Relaxed structures: Fm-3m Ir(111) on Pm-3m NdZn(111)

4 cells of Ir(111) on 1 of NdZn(111), with [01-1] along [10-1]; the film is strained by −4.7% and −4.7% in the plane and +2.5% along its normal. The learned potential PET-MAD placed the film on the substrate, for up to three pairs of terminations. DFT then relaxed up to 6 Å on each side of the interface, with the rest of the substrate held and the rest of the film rigid, and the same atoms of each slab alone.

The interface (Ir24Nd6Zn6), relaxed in r2SCAN+rVV10:
36
Lattice="5.1646 0 0 -2.5823 4.4727 0 0 0 38.4" pbc="T T F"
Nd 2.568 4.455 6.768
Zn -0.013 2.967 7.736
Nd 2.572 1.482 8.858
Zn 2.579 4.471 9.865
Nd -0.003 2.979 11.024
Zn 2.582 1.491 12.122
Nd 0 0 13.176
Zn 0.001 2.982 14.141
Nd 2.593 1.486 15.179
Zn 0.007 0 16.877
Nd 0.01 2.981 17.732
Zn 2.599 1.487 18.188
Ir -2.566 4.468 19.502
Ir -1.272 2.228 20.308
Ir 1.304 2.234 20.291
Ir 0.022 4.468 20.308
Ir 1.291 0.74 22.531
Ir 0.014 2.979 22.544
Ir 2.592 2.993 22.531
Ir 3.891 0.741 22.554
Ir 0.007 1.493 24.819
Ir 2.587 1.493 24.794
Ir -1.284 3.728 24.809
Ir 1.298 3.728 24.819
Ir -1.28 2.235 27.074
Ir 1.302 2.235 27.074
Ir -2.571 4.471 27.074
Ir 0.011 4.471 27.074
Ir 1.305 0.746 29.325
Ir 3.887 0.746 29.325
Ir 0.014 2.982 29.325
Ir 2.596 2.982 29.325
Ir 0.013 1.492 31.557
Ir 2.596 1.492 31.557
Ir -1.278 3.729 31.557
Ir 1.305 3.729 31.557

The strained slab of Fm-3m Ir(111) alone (Ir24), relaxed in r2SCAN+rVV10:
24
Lattice="5.1646 0 0 -2.5823 4.4727 0 0 0 25.6" pbc="T T F"
Ir -1.276 2.232 7.173
Ir 1.306 2.233 7.171
Ir -2.568 4.469 7.171
Ir 0.015 4.469 7.173
Ir 1.297 0.747 9.407
Ir 3.879 0.747 9.408
Ir 0.006 2.983 9.408
Ir 2.588 2.983 9.406
Ir 0 1.496 11.671
Ir 2.583 1.496 11.67
Ir -1.291 3.732 11.67
Ir 1.292 3.732 11.671
Ir 0.007 0 13.936
Ir 2.589 0 13.936
Ir -1.284 2.236 13.936
Ir 1.298 2.236 13.936
Ir 1.301 0.748 16.187
Ir 3.883 0.748 16.187
Ir 0.009 2.984 16.187
Ir 2.592 2.984 16.187
Ir 0.009 1.494 18.419
Ir 2.591 1.494 18.419
Ir -1.282 3.731 18.419
Ir 1.3 3.731 18.419

The interface (Ir24Nd6Zn6), relaxed in r2SCAN+rVV10:
36
Lattice="5.1646 0 0 -2.5823 4.4727 0 0 0 38.4" pbc="T T F"
Zn -0.007 2.974 6.924
Nd 2.576 1.481 7.418
Zn 2.574 4.463 8.525
Nd -0.006 2.979 9.846
Zn 2.581 1.492 10.752
Nd 0 0 11.957
Zn 0 2.982 13.011
Nd 2.57 1.498 14.185
Zn 5.131 0.019 14.832
Nd -0.013 2.99 16.52
Zn 2.579 1.493 17.454
Nd -2.532 4.444 17.717
Ir -1.161 2.165 19.532
Ir 0.123 4.391 19.526
Ir 1.439 2.148 19.974
Ir -2.479 4.41 20.334
Ir -0.062 3.015 21.988
Ir 3.806 0.782 22.334
Ir 1.253 0.78 22.47
Ir 2.531 2.994 22.471
Ir -0.094 1.552 24.614
Ir 1.19 3.775 24.614
Ir 2.499 1.537 24.701
Ir -1.379 3.776 24.687
Ir 2.494 0.048 26.919
Ir 5.077 0.048 26.919
Ir 1.203 2.284 26.919
Ir 3.786 2.284 26.919
Ir 1.206 0.796 29.17
Ir 3.789 0.796 29.17
Ir -0.085 3.032 29.17
Ir 2.497 3.032 29.17
Ir -0.085 1.542 31.402
Ir 2.497 1.542 31.402
Ir -1.377 3.778 31.402
Ir 1.206 3.778 31.402
